Relaxed structures from a DFT study of interstitial H in amorphous In-Ga-Zn oxide (In:Ga:Zn = 2:3:1)

They can include metastable forms and reference structures, such as a clean host or a free molecule. Learned potentials proposed many of the starting structures, and made any amorphous part.

A periodic cell (Ga36HIn24O102Zn12, charge -1), relaxed in r2SCAN:
175
Lattice="12.9451 0 0 0 12.9451 0 0 0 12.9451" pbc="T T T"
Ga 3.513 9.235 0.037
In 0.031 3.486 0.165
O 0.28 1.321 0.299
O 10.296 9.175 0.297
O 12.014 5.342 0.391
In 2.928 5.739 0.357
O 5.719 0.182 0.472
O 0.74 11.593 0.53
O 7.086 3.432 0.639
In 7.801 0.252 0.654
Zn 5.167 3.601 0.72
Ga 12.773 6.983 0.697
O 6.561 6.349 0.84
O 9.326 1.812 0.94
O 1.81 4.047 1.015
O 0.073 9.238 1.373
In 1.918 0.738 1.479
O 6.875 9.304 1.525
O 4 2.256 1.616
O 1.499 6.933 1.55
In 8.09 7.612 1.645
In 11.176 1.153 1.765
O 4.159 4.925 1.939
O 8.976 5.386 1.941
O 3.119 9.5 1.881
O 11.904 3.08 2.032
Ga 10.973 8.944 1.999
O 8.493 11.758 2.003
Ga 8.019 2.78 2.095
O 11.657 7.206 2.185
Ga 12.898 11.193 2.205
In 10.996 5.102 2.306
In 5.189 0.686 2.463
Ga 2.897 3.576 2.475
Ga 1.52 8.703 2.531
O 11.154 10.726 2.491
O 7.184 1.239 2.555
Ga 7.172 10.653 2.712
O 12.813 0.053 2.751
Zn 5.581 5.922 2.777
O 3.175 12.6 2.781
O 9.436 8.483 2.964
Ga 3.798 10.825 2.99
O 5.533 11.461 3.05
O 1.847 2.093 3.2
Zn 0.924 5.968 3.34
O 1.037 10.361 3.424
O 9.056 3.379 3.523
O 6.564 4.187 3.478
O 7.252 6.76 3.65
O 10.444 0.762 3.741
Zn 0.144 3.078 3.674
Ga 8.256 5.146 3.741
In 9.764 11.716 3.719
O 2.219 4.652 3.916
O 12.336 4.899 3.917
O 1.199 7.731 4.079
O 8.211 10.484 4.265
O 4.896 1.631 4.407
O 4.589 6.589 4.403
Ga 12.378 0.164 4.627
O 9.797 5.955 4.579
Ga 9.701 7.814 4.638
In 2.816 0.887 4.745
O 3.323 10.263 4.717
Ga 5.663 3.309 4.78
In 9.189 1.934 5.028
Ga 3.34 5.485 5.111
Ga 1.568 10.774 5.125
O 12.618 1.898 5.16
O 11.257 8.712 5.188
O 5.924 9.236 5.317
O 11.311 11.727 5.254
O 1.167 12.54 5.28
O 7.965 0.315 5.47
Ga 0.084 8.095 5.475
In 6.189 7.18 5.572
O 4.357 4.096 5.791
In 11.307 5.022 5.855
Ga 7.57 9.939 5.869
Ga 4.718 10.614 5.925
O 8.401 8.108 5.993
O 4.086 12.53 5.95
O 6.845 2.753 6.12
In 5.944 0.668 6.171
O 10.075 3.338 6.229
O 0.75 9.654 6.382
O 12.673 6.639 6.456
O 6.435 11.392 6.481
O 2.373 1.948 6.588
O 7.381 5.52 6.632
O 2.517 6.283 6.563
Ga 0.562 2.37 6.719
O 0.101 4.124 6.723
In 11.334 10.257 6.685
O 9.037 10.663 7.06
Ga 8.429 12.492 7.114
Ga 8.593 6.715 7.344
O 9.884 0.642 7.375
Zn 3.651 3.338 7.514
Ga 6.764 3.985 7.54
Ga 1.009 5.571 7.486
O 10.271 6.051 7.5
O 5.565 7.445 7.637
Zn 3.141 0.348 7.683
O 4.232 10.241 7.683
O 4.859 1.462 7.831
Zn 3.764 7.031 7.781
In 9.941 2.619 8.144
O 12.835 1.472 8.164
O 11.075 8.785 8.28
O 2.05 11.876 8.318
In 2.28 9.843 8.37
Zn 5.793 11.157 8.386
O 7.175 12.87 8.438
O 5.192 4.273 8.471
O 2.154 4.38 8.486
O 11.84 11.364 8.503
O 7.991 3.172 8.741
Ga 11.424 6.904 8.665
Zn 0.409 12.628 8.705
O 8.269 7.673 8.849
O 0.234 6.42 9.014
In 9.002 9.612 9.013
Zn 10.54 12.736 9.014
O 11.23 3.958 9.142
O 2.97 8.018 9.193
In 6.3 7.971 9.52
O 6.977 10.125 9.469
O 0.628 9.335 9.571
O 3.125 1.406 9.69
Ga 4.968 1.368 9.666
Ga 11.881 9.923 9.752
O 10.499 1.429 9.972
In 12.394 2.383 9.995
O 9.453 11.519 10.038
Ga 2.171 4.376 10.291
H 3.625 3.753 10.444
Ga 5.152 4.484 10.372
O 10.738 6.427 10.445
In 7.496 12.248 10.412
Ga 7.711 2.727 10.536
O 6.126 6.043 10.521
In 1.341 7.586 10.488
O 5.341 12.683 10.522
O 5.863 2.713 10.642
O 0.422 0.388 10.668
Ga 10.536 4.621 10.723
O 10.306 9.211 10.666
Ga 2.046 1.243 11.108
O 1.197 2.983 11.11
O 8.796 4.089 11.237
O 8.104 1.142 11.412
O 1.868 5.788 11.415
O 12.182 10.856 11.481
O 6.252 8.399 11.554
O 11.356 3.222 11.763
Ga 10.483 7.757 11.835
Zn 10.018 1.645 11.92
O 12.503 7.93 12.045
O 1.981 9.163 11.984
In 9.977 10.908 12.136
O 4.689 4.886 12.231
Ga 5.6 6.776 12.233
Ga 4.551 12.431 12.22
O 7.872 11.372 12.302
Ga 12.676 12.641 12.267
O 2.919 0.374 12.473
Ga 0.361 9.774 12.544
Zn 6.537 9.927 12.644
O 4.622 10.626 12.575
O 9.064 6.949 12.696
O 10.875 12.851 12.789
In 8.104 5.121 12.921
O 4.017 7.488 12.903

A periodic cell (Ga36HIn24O102Zn12, charge -1), relaxed in HSE06:
175
Lattice="12.9451 0 0 0 12.9451 0 0 0 12.9451" pbc="T T T"
In 8.114 5.121 -0.001
Ga 3.507 9.228 0.023
In 0.046 3.454 0.158
O 0.451 1.323 0.25
In 2.926 5.74 0.341
O 10.313 9.196 0.285
O 12.065 5.317 0.393
O 5.717 0.152 0.492
O 0.715 11.544 0.511
In 7.789 0.238 0.663
O 7.079 3.448 0.665
Zn 5.16 3.607 0.716
Ga 12.789 6.981 0.685
O 6.576 6.35 0.83
O 9.296 1.792 0.947
O 1.83 4.032 0.996
In 2.096 0.884 1.436
O 0.068 9.196 1.361
O 1.509 6.923 1.536
O 6.903 9.311 1.521
O 3.972 2.24 1.619
In 8.083 7.61 1.661
In 11.105 1.135 1.811
O 4.167 4.921 1.931
O 8.998 5.332 1.948
O 3.129 9.501 1.868
O 11.896 3.033 1.995
Ga 10.989 8.927 1.981
O 8.497 11.764 2.014
Ga 8.007 2.77 2.104
O 11.655 7.18 2.159
Ga 12.907 11.227 2.196
In 11.016 5.087 2.259
In 5.198 0.671 2.483
O 7.166 1.232 2.545
Ga 2.89 3.621 2.491
Ga 1.522 8.708 2.502
O 11.183 10.694 2.506
O 12.739 0.065 2.748
Ga 7.173 10.66 2.71
Zn 5.585 5.914 2.799
O 3.186 12.621 2.772
O 9.454 8.463 2.953
Ga 3.781 10.834 2.983
O 5.525 11.448 3.038
O 1.864 2.125 3.221
Zn 0.89 5.985 3.352
O 1.076 10.39 3.376
O 9.021 3.348 3.548
O 6.557 4.196 3.508
O 7.27 6.753 3.64
Zn 0.116 3.041 3.654
Ga 8.265 5.132 3.742
In 9.788 11.673 3.709
O 10.386 0.736 3.766
O 2.229 4.71 3.905
O 12.314 4.865 3.886
O 1.167 7.76 4.05
O 8.21 10.487 4.263
O 4.892 1.638 4.407
O 4.618 6.586 4.43
Ga 12.375 0.148 4.627
O 9.781 5.946 4.604
Ga 9.691 7.802 4.633
In 2.812 0.89 4.747
O 3.324 10.283 4.716
Ga 5.65 3.316 4.801
In 9.184 1.922 5.052
Ga 3.343 5.507 5.123
Ga 1.559 10.766 5.1
O 12.604 1.88 5.159
O 11.231 8.706 5.204
O 1.17 12.534 5.248
O 5.922 9.24 5.338
O 11.308 11.716 5.257
O 7.922 0.351 5.506
Ga 0.062 8.104 5.456
In 6.204 7.194 5.587
O 4.321 4.089 5.783
In 11.305 5.01 5.846
Ga 7.568 9.949 5.866
Ga 4.715 10.626 5.931
O 4.086 12.544 5.945
O 8.389 8.105 5.983
O 6.809 2.769 6.149
In 5.922 0.685 6.184
O 10.076 3.326 6.24
O 0.709 9.666 6.341
O 12.695 6.607 6.377
O 6.433 11.398 6.481
O 2.355 1.939 6.583
O 2.523 6.301 6.57
Ga 0.547 2.364 6.715
O 0.092 4.117 6.723
O 7.375 5.534 6.66
In 11.342 10.252 6.688
O 9.025 10.664 7.063
Ga 8.405 12.489 7.117
Ga 8.609 6.718 7.333
O 9.853 0.647 7.381
Zn 3.637 3.347 7.516
Ga 0.999 5.581 7.463
O 10.289 6.067 7.49
Ga 6.762 3.997 7.56
Zn 3.134 0.354 7.683
O 5.569 7.46 7.652
O 4.226 10.265 7.688
Zn 3.76 7.067 7.791
O 4.852 1.443 7.852
O 12.834 1.475 8.168
In 9.927 2.617 8.152
O 11.074 8.792 8.286
O 2.043 11.884 8.323
In 2.304 9.877 8.43
Zn 5.816 11.144 8.389
O 5.188 4.268 8.479
O 2.147 4.404 8.478
O 11.833 11.363 8.496
O 7.175 12.846 8.458
Ga 11.397 6.908 8.695
Zn 0.401 12.629 8.721
O 7.994 3.185 8.758
O 8.292 7.677 8.837
O 0.22 6.452 8.98
In 9.005 9.618 9.012
Zn 10.531 12.736 9.003
O 11.207 3.945 9.156
O 2.954 8.045 9.2
In 6.339 7.95 9.523
O 6.992 10.108 9.474
O 0.627 9.351 9.576
O 3.122 1.413 9.717
Ga 4.957 1.367 9.686
Ga 11.876 9.93 9.751
O 10.499 1.428 9.967
In 12.383 2.38 9.988
O 9.459 11.516 10.044
Ga 2.162 4.385 10.278
H 3.613 3.744 10.446
Ga 5.143 4.483 10.372
In 7.513 12.255 10.419
Ga 7.707 2.734 10.547
O 6.116 6.038 10.524
O 10.727 6.414 10.461
In 1.327 7.593 10.474
O 5.366 12.689 10.531
O 5.862 2.719 10.641
O 0.415 0.389 10.671
Ga 10.529 4.607 10.736
O 10.301 9.206 10.661
Ga 2.027 1.25 11.125
O 1.18 2.997 11.077
O 8.791 4.091 11.264
O 8.108 1.148 11.411
O 1.879 5.806 11.393
O 6.276 8.381 11.546
O 12.166 10.861 11.472
O 11.36 3.21 11.768
Ga 10.481 7.765 11.842
Zn 10.024 1.635 11.923
O 12.493 7.919 12.034
O 1.967 9.153 11.986
In 10 10.918 12.123
O 4.676 4.885 12.226
Ga 5.603 6.775 12.23
Ga 4.575 12.408 12.21
O 7.898 11.379 12.301
Ga 12.712 12.656 12.292
O 2.962 0.362 12.441
Ga 0.347 9.775 12.542
O 4.63 10.601 12.54
Zn 6.552 9.915 12.633
O 9.098 6.938 12.744
O 10.92 12.882 12.818
O 4.023 7.484 12.899

A periodic cell (Ga36HIn24O102Zn12, charge -1), relaxed in r2SCAN:
175
Lattice="12.9451 0 0 0 12.9451 0 0 0 12.9451" pbc="T T T"
Ga 3.461 9.23 0.006
O 0.496 1.337 0.194
In 0.016 3.46 0.18
In 2.849 5.727 0.217
O 10.143 9.212 0.336
O 11.966 5.297 0.382
O 7.034 3.381 0.521
O 0.71 11.572 0.519
O 5.668 0.044 0.593
In 7.749 0.324 0.665
Ga 12.743 6.928 0.656
Zn 5.224 3.279 0.803
O 9.31 1.836 0.945
O 6.568 6.398 1.046
O 1.744 4.099 1.068
O 0.004 9.253 1.386
In 1.973 0.757 1.534
O 1.487 6.955 1.49
O 4.224 4.811 1.553
In 8.111 7.749 1.632
O 6.811 9.375 1.62
O 3.934 2.158 1.66
In 11.075 1.12 1.838
O 3.098 9.498 1.849
O 8.918 4.856 1.879
Ga 8.118 2.91 2.044
O 11.883 3.012 2.026
Ga 10.985 8.964 1.972
O 11.607 7.187 2.134
O 8.42 11.844 2.088
Ga 12.875 11.229 2.201
In 10.969 5.088 2.298
Ga 2.897 3.587 2.433
O 11.123 10.777 2.441
O 7.118 1.405 2.465
Ga 1.475 8.704 2.49
In 5.214 0.638 2.592
Zn 5.538 5.802 2.648
O 12.804 0.09 2.749
Ga 7.138 10.709 2.812
O 3.157 12.59 2.849
O 9.462 8.552 2.981
Ga 3.76 10.814 2.982
O 5.489 11.462 3.197
O 1.862 2.124 3.252
Zn 0.983 5.938 3.308
O 1.013 10.37 3.401
O 6.474 4.236 3.541
Zn 0.124 3.025 3.646
O 7.47 6.735 3.591
O 8.932 3.26 3.727
O 10.438 0.727 3.828
O 2.406 4.737 3.834
Ga 8.273 5.042 3.787
In 9.764 11.678 3.751
O 12.401 4.864 3.875
O 1.167 7.732 4.033
O 4.604 6.589 4.17
O 8.19 10.506 4.342
O 4.877 1.608 4.491
O 9.897 5.909 4.459
Ga 9.69 7.764 4.607
Ga 12.361 0.167 4.651
O 3.282 10.286 4.699
In 2.841 0.889 4.815
Ga 5.668 3.26 4.847
Ga 3.436 5.557 5.127
Ga 1.529 10.78 5.103
In 9.18 1.848 5.184
O 12.618 1.899 5.183
In 6.268 7.201 5.246
O 11.23 8.684 5.199
O 5.92 9.249 5.245
O 11.353 11.664 5.244
O 1.171 12.549 5.299
Ga 0.058 8.077 5.436
O 7.894 0.211 5.522
In 11.365 5.022 5.85
O 4.417 4.161 5.865
Ga 7.545 9.934 5.933
Ga 4.693 10.621 5.879
O 8.382 8.098 5.959
O 4.133 12.516 6.107
O 6.853 2.691 6.182
O 10.142 3.352 6.259
O 12.705 6.621 6.42
O 0.711 9.654 6.37
In 5.985 0.627 6.496
O 7.504 5.452 6.545
O 2.536 6.363 6.521
O 2.387 1.976 6.623
Ga 0.574 2.38 6.726
In 11.28 10.221 6.706
O 0.187 4.148 6.774
O 6.342 11.186 6.786
O 9.035 10.656 7.101
O 5.412 6.993 7.158
Ga 8.509 12.495 7.155
O 9.97 0.683 7.266
Ga 8.55 6.739 7.34
O 3.99 9.782 7.436
Ga 6.917 3.976 7.529
Ga 1.083 5.623 7.507
H 5.493 6.089 7.525
O 10.249 6.102 7.475
Zn 3.696 3.442 7.572
Zn 3.674 7.538 7.642
Zn 3.102 0.461 7.79
O 4.787 1.642 7.955
O 12.858 1.48 8.174
In 10.029 2.654 8.169
O 10.985 8.792 8.326
In 2.001 9.867 8.304
O 7.296 0.225 8.363
Zn 5.523 10.34 8.428
O 2.099 11.903 8.386
O 5.405 4.53 8.505
O 11.846 11.379 8.489
O 2.31 4.493 8.612
Ga 11.361 6.896 8.701
O 8.088 3.226 8.766
O 8.046 7.72 8.79
Zn 0.424 12.639 8.758
O 0.181 6.441 8.986
Zn 10.559 12.766 8.979
O 2.721 8.085 9.138
In 8.894 9.604 9.064
O 11.291 4.013 9.186
O 6.945 10.3 9.621
O 0.481 9.402 9.665
Ga 4.891 1.436 9.794
O 3.066 1.519 9.838
In 6.125 7.993 9.779
Ga 11.731 9.971 9.786
O 10.523 1.448 9.939
In 12.44 2.408 10
O 9.442 11.554 9.991
In 7.444 12.316 10.302
Ga 2.186 4.482 10.424
Ga 5.312 4.552 10.354
Ga 7.756 2.73 10.533
O 10.658 6.449 10.48
In 1.198 7.618 10.488
O 5.899 2.772 10.638
O 5.335 12.772 10.593
O 0.412 0.397 10.679
O 10.182 9.224 10.715
Ga 10.581 4.625 10.785
O 1.196 3.052 11.136
Ga 1.989 1.291 11.277
O 8.874 4.032 11.274
O 6.378 5.691 11.321
O 8.114 1.149 11.401
O 3.785 4.509 11.352
O 1.513 5.853 11.516
O 12.074 10.889 11.52
O 11.383 3.172 11.77
O 6.794 8.416 11.815
Zn 10.019 1.668 11.916
Ga 10.396 7.779 11.895
O 1.904 9.131 12.023
O 12.385 7.972 12.081
In 9.92 10.966 12.152
Ga 4.545 12.392 12.246
O 7.874 11.504 12.296
Ga 12.675 12.666 12.287
O 2.936 0.313 12.523
Ga 5.784 7.067 12.473
Ga 0.284 9.789 12.548
O 4.632 10.548 12.474
Zn 6.589 10.084 12.732
In 7.978 5.13 12.824
O 4.04 7.47 12.791
O 10.9 12.926 12.841
O 9.171 6.836 12.917

A periodic cell (Ga36HIn24O102Zn12, charge -1), relaxed in HSE06:
175
Lattice="12.9451 0 0 0 12.9451 0 0 0 12.9451" pbc="T T T"
Ga 3.46 9.225 0.005
O 0.581 1.34 0.148
In 0.013 3.446 0.168
In 2.837 5.732 0.205
O 10.16 9.221 0.327
O 11.988 5.285 0.388
O 0.696 11.556 0.509
O 5.674 0.048 0.588
O 7.034 3.41 0.556
Ga 12.751 6.923 0.646
In 7.747 0.306 0.677
Zn 5.211 3.279 0.768
O 9.298 1.815 0.954
O 1.742 4.097 1.039
O 6.577 6.409 1.065
O 0.012 9.239 1.379
In 2.028 0.779 1.519
O 4.213 4.805 1.529
O 1.487 6.95 1.482
O 3.923 2.157 1.635
O 6.852 9.386 1.629
In 8.114 7.748 1.655
O 3.106 9.498 1.849
In 11.047 1.109 1.855
O 8.942 4.847 1.897
Ga 8.113 2.894 2.05
O 11.885 2.98 1.998
Ga 10.994 8.948 1.96
O 11.609 7.173 2.116
O 8.439 11.852 2.099
Ga 12.887 11.227 2.193
In 10.983 5.08 2.275
Ga 2.887 3.595 2.411
O 7.105 1.398 2.45
Ga 1.481 8.698 2.479
O 11.146 10.747 2.451
In 5.211 0.647 2.583
Zn 5.526 5.774 2.638
O 12.777 0.082 2.738
Ga 7.151 10.726 2.818
O 3.165 12.596 2.842
O 9.482 8.535 2.986
Ga 3.769 10.821 2.977
O 1.865 2.126 3.233
O 5.495 11.475 3.156
Zn 0.963 5.939 3.322
O 1.035 10.373 3.384
Zn 0.114 3.004 3.63
O 6.473 4.256 3.578
O 7.489 6.738 3.599
O 8.899 3.24 3.74
In 9.8 11.651 3.739
O 10.424 0.707 3.832
O 2.407 4.748 3.812
Ga 8.278 5.037 3.789
O 12.378 4.842 3.857
O 1.142 7.741 4.02
O 4.59 6.59 4.146
O 8.21 10.532 4.346
O 4.842 1.648 4.446
O 9.887 5.903 4.488
Ga 12.386 0.15 4.642
Ga 9.693 7.756 4.618
O 3.302 10.319 4.699
In 2.85 0.903 4.803
Ga 5.647 3.272 4.864
Ga 3.428 5.563 5.117
Ga 1.541 10.773 5.087
In 9.199 1.832 5.182
O 12.624 1.881 5.175
In 6.243 7.261 5.176
O 11.223 8.684 5.23
O 5.93 9.297 5.187
O 11.373 11.657 5.244
O 1.198 12.544 5.268
Ga 0.053 8.083 5.439
O 7.87 0.251 5.556
O 4.387 4.168 5.867
In 11.354 5.011 5.855
Ga 7.558 9.935 5.924
Ga 4.711 10.644 5.887
O 8.368 8.104 5.95
O 4.186 12.544 6.1
O 6.79 2.701 6.223
O 10.146 3.326 6.267
O 12.716 6.594 6.371
O 0.731 9.653 6.358
O 2.533 6.355 6.519
In 5.992 0.66 6.553
O 2.376 1.964 6.61
O 7.502 5.443 6.608
Ga 0.566 2.371 6.723
In 11.271 10.228 6.716
O 0.172 4.136 6.774
O 6.373 11.159 6.799
O 5.415 7.019 7.075
O 9.046 10.659 7.111
Ga 8.49 12.485 7.158
O 9.947 0.673 7.283
Ga 8.544 6.75 7.339
H 5.569 6.133 7.438
O 4.001 9.814 7.437
Ga 1.068 5.62 7.493
O 10.252 6.127 7.466
Zn 3.688 3.455 7.582
Ga 6.905 3.978 7.567
Zn 3.688 7.498 7.659
Zn 3.103 0.455 7.772
O 4.756 1.632 8.001
O 12.867 1.481 8.18
In 10.003 2.639 8.175
O 10.995 8.801 8.334
In 2.015 9.875 8.292
O 7.285 0.205 8.374
Zn 5.538 10.345 8.438
O 2.097 11.904 8.369
O 5.396 4.529 8.534
O 11.846 11.376 8.491
O 2.293 4.504 8.611
Ga 11.342 6.903 8.716
O 8.076 3.201 8.787
O 8.063 7.742 8.786
Zn 0.429 12.639 8.776
O 0.168 6.467 8.96
Zn 10.555 12.759 8.982
O 2.712 8.098 9.113
In 8.89 9.617 9.076
O 11.257 3.996 9.186
O 6.953 10.307 9.642
O 0.497 9.418 9.663
Ga 4.86 1.442 9.84
In 6.134 7.971 9.786
Ga 11.74 9.967 9.783
O 10.526 1.444 9.937
O 3.051 1.547 9.909
In 12.425 2.409 9.989
O 9.437 11.554 10.002
In 7.443 12.317 10.315
Ga 2.173 4.48 10.421
Ga 5.301 4.553 10.375
O 10.652 6.439 10.49
In 1.204 7.629 10.462
Ga 7.744 2.732 10.558
O 5.341 12.776 10.607
O 0.399 0.397 10.684
O 5.891 2.775 10.664
O 10.185 9.221 10.71
Ga 10.56 4.613 10.781
O 1.157 3.072 11.119
Ga 1.955 1.299 11.329
O 8.856 4.044 11.288
O 8.114 1.149 11.406
O 3.767 4.505 11.353
O 6.362 5.671 11.366
O 1.53 5.881 11.492
O 12.068 10.882 11.518
O 11.372 3.172 11.768
O 6.784 8.403 11.82
Zn 10.022 1.655 11.917
Ga 10.393 7.781 11.898
O 1.904 9.126 12.022
O 12.38 7.965 12.078
In 9.928 10.96 12.14
O 7.894 11.504 12.304
Ga 4.552 12.377 12.252
Ga 12.681 12.657 12.288
O 2.945 0.282 12.525
Ga 5.783 7.063 12.493
Ga 0.281 9.778 12.543
O 4.638 10.537 12.482
Zn 6.602 10.073 12.734
In 7.981 5.14 12.847
O 4.041 7.465 12.803
O 9.167 6.846 12.936
O 10.921 12.932 12.855

A periodic cell (Ga36In24O102Zn12), relaxed in r2SCAN:
174
Lattice="12.9451 0 0 0 12.9451 0 0 0 12.9451" pbc="T T T"
In 12.916 3.486 0.198
In 2.808 5.698 0.267
O 10.211 9.197 0.279
O 0.167 1.305 0.358
O 11.913 5.316 0.41
O 5.678 0.12 0.546
O 0.694 11.606 0.547
In 7.762 0.238 0.55
O 7.155 3.435 0.601
Ga 12.718 6.935 0.666
O 9.353 1.773 0.875
O 6.509 6.308 0.933
O 1.751 4.033 1.085
Zn 5.418 3.555 1.226
O 0.01 9.262 1.376
O 1.45 6.927 1.52
O 6.832 9.256 1.504
In 1.764 0.618 1.56
In 11.183 1.133 1.743
O 4.172 4.981 1.714
In 8.101 7.587 1.664
O 3.069 9.465 1.827
O 4.149 2.315 1.881
O 8.952 5.382 1.893
O 8.433 11.737 1.929
Ga 8.154 2.72 2.014
Ga 10.925 8.959 1.968
O 11.841 3.08 2.071
O 11.612 7.222 2.16
Ga 12.83 11.157 2.21
In 10.975 5.128 2.368
O 7.211 1.25 2.485
Ga 2.89 3.561 2.481
Ga 1.465 8.685 2.506
O 11.078 10.745 2.465
In 5.24 0.614 2.56
Ga 7.154 10.616 2.683
O 12.801 0.023 2.784
Zn 5.497 5.948 2.821
O 3.171 12.585 2.779
Ga 3.771 10.804 2.897
O 9.411 8.496 2.978
O 5.513 11.401 3.071
O 1.836 2.066 3.214
Zn 1.01 5.934 3.336
O 0.975 10.329 3.421
O 8.998 3.373 3.525
O 6.433 4.173 3.462
O 7.255 6.728 3.65
O 10.406 0.789 3.716
Zn 0.113 3.025 3.662
Ga 8.218 5.113 3.681
In 9.704 11.768 3.681
O 2.367 4.678 3.911
O 12.412 4.887 3.914
O 1.231 7.713 4.065
O 8.182 10.512 4.24
O 4.971 1.494 4.532
O 9.827 5.915 4.519
O 4.617 6.569 4.477
Ga 9.738 7.776 4.62
O 3.3 10.262 4.603
Ga 12.386 0.146 4.665
In 2.867 0.861 4.773
Ga 5.675 3.199 4.812
In 9.158 1.929 5.053
Ga 1.572 10.754 5.089
O 12.623 1.881 5.189
Ga 3.413 5.436 5.221
O 11.284 8.668 5.184
O 5.947 9.201 5.221
O 11.295 11.712 5.215
O 1.191 12.52 5.299
O 7.969 0.234 5.463
Ga 0.109 8.063 5.457
In 6.263 7.185 5.56
In 11.411 5.006 5.849
Ga 7.567 9.962 5.842
Ga 4.686 10.598 5.796
O 4.408 4.02 5.869
O 8.43 8.101 5.988
O 4.105 12.461 6.041
O 6.921 2.727 6.132
O 10.106 3.368 6.192
In 6.014 0.549 6.433
O 12.792 6.595 6.433
O 0.737 9.656 6.37
O 2.41 1.911 6.611
Ga 0.603 2.337 6.733
O 7.354 5.576 6.66
O 2.65 6.273 6.68
In 11.36 10.247 6.65
O 6.34 11.181 6.679
O 0.221 4.11 6.77
O 9.074 10.664 7.006
Ga 8.595 12.515 7.092
O 10.046 0.679 7.265
Ga 8.67 6.696 7.3
O 3.925 9.76 7.306
O 10.345 6.049 7.448
Ga 6.816 3.976 7.519
Zn 3.664 3.327 7.609
Ga 1.11 5.56 7.565
Zn 3.16 0.329 7.704
Zn 3.814 7.374 7.741
O 5.704 7.725 7.82
O 4.824 1.51 7.921
In 10.004 2.638 8.109
O 12.909 1.455 8.199
Zn 5.617 9.909 8.161
O 7.339 0.167 8.3
O 11.051 8.785 8.257
In 2.106 9.823 8.33
O 5.28 4.402 8.486
O 11.885 11.373 8.481
O 2.158 11.874 8.489
O 8.063 3.234 8.718
O 2.262 4.392 8.675
Ga 11.428 6.897 8.684
Zn 0.476 12.623 8.777
O 8.423 7.567 8.887
In 9.009 9.599 8.935
O 0.237 6.424 9.008
Zn 10.58 12.748 8.976
O 11.278 3.974 9.134
O 2.923 8.073 9.265
O 6.98 10.047 9.427
O 0.536 9.301 9.573
In 6.563 7.676 9.726
Ga 11.819 9.944 9.742
Ga 4.935 1.393 9.762
O 3.132 1.639 9.835
O 10.531 1.437 9.918
O 9.404 11.525 9.912
In 12.438 2.401 9.999
In 7.374 12.18 10.188
Ga 5.234 4.464 10.32
Ga 7.77 2.686 10.483
Ga 2.169 4.434 10.486
O 10.729 6.427 10.454
In 1.293 7.587 10.502
O 5.922 2.743 10.63
O 10.249 9.229 10.646
O 5.312 12.733 10.596
O 0.455 0.409 10.714
Ga 10.565 4.609 10.723
O 6.236 5.881 10.993
Ga 2.051 1.304 11.217
O 1.174 3.008 11.217
O 8.823 4.07 11.209
O 8.104 1.085 11.335
O 3.778 4.516 11.4
O 12.142 10.864 11.464
O 1.478 5.812 11.556
O 6.34 8.464 11.598
O 11.351 3.192 11.748
Ga 10.427 7.78 11.827
Zn 10.021 1.6 11.854
O 1.898 9.165 11.979
O 12.411 7.954 12.067
In 9.902 10.924 12.077
O 7.812 11.4 12.168
Ga 4.505 12.442 12.27
Ga 12.635 12.631 12.256
Ga 5.664 7.018 12.441
Ga 0.272 9.758 12.539
O 2.889 0.407 12.584
O 8.949 7.003 12.639
O 4.575 10.609 12.568
Zn 6.517 10.043 12.679
O 10.826 12.82 12.741
In 8.073 5.148 12.825
O 3.941 7.45 12.782
Ga 3.433 9.233 12.934
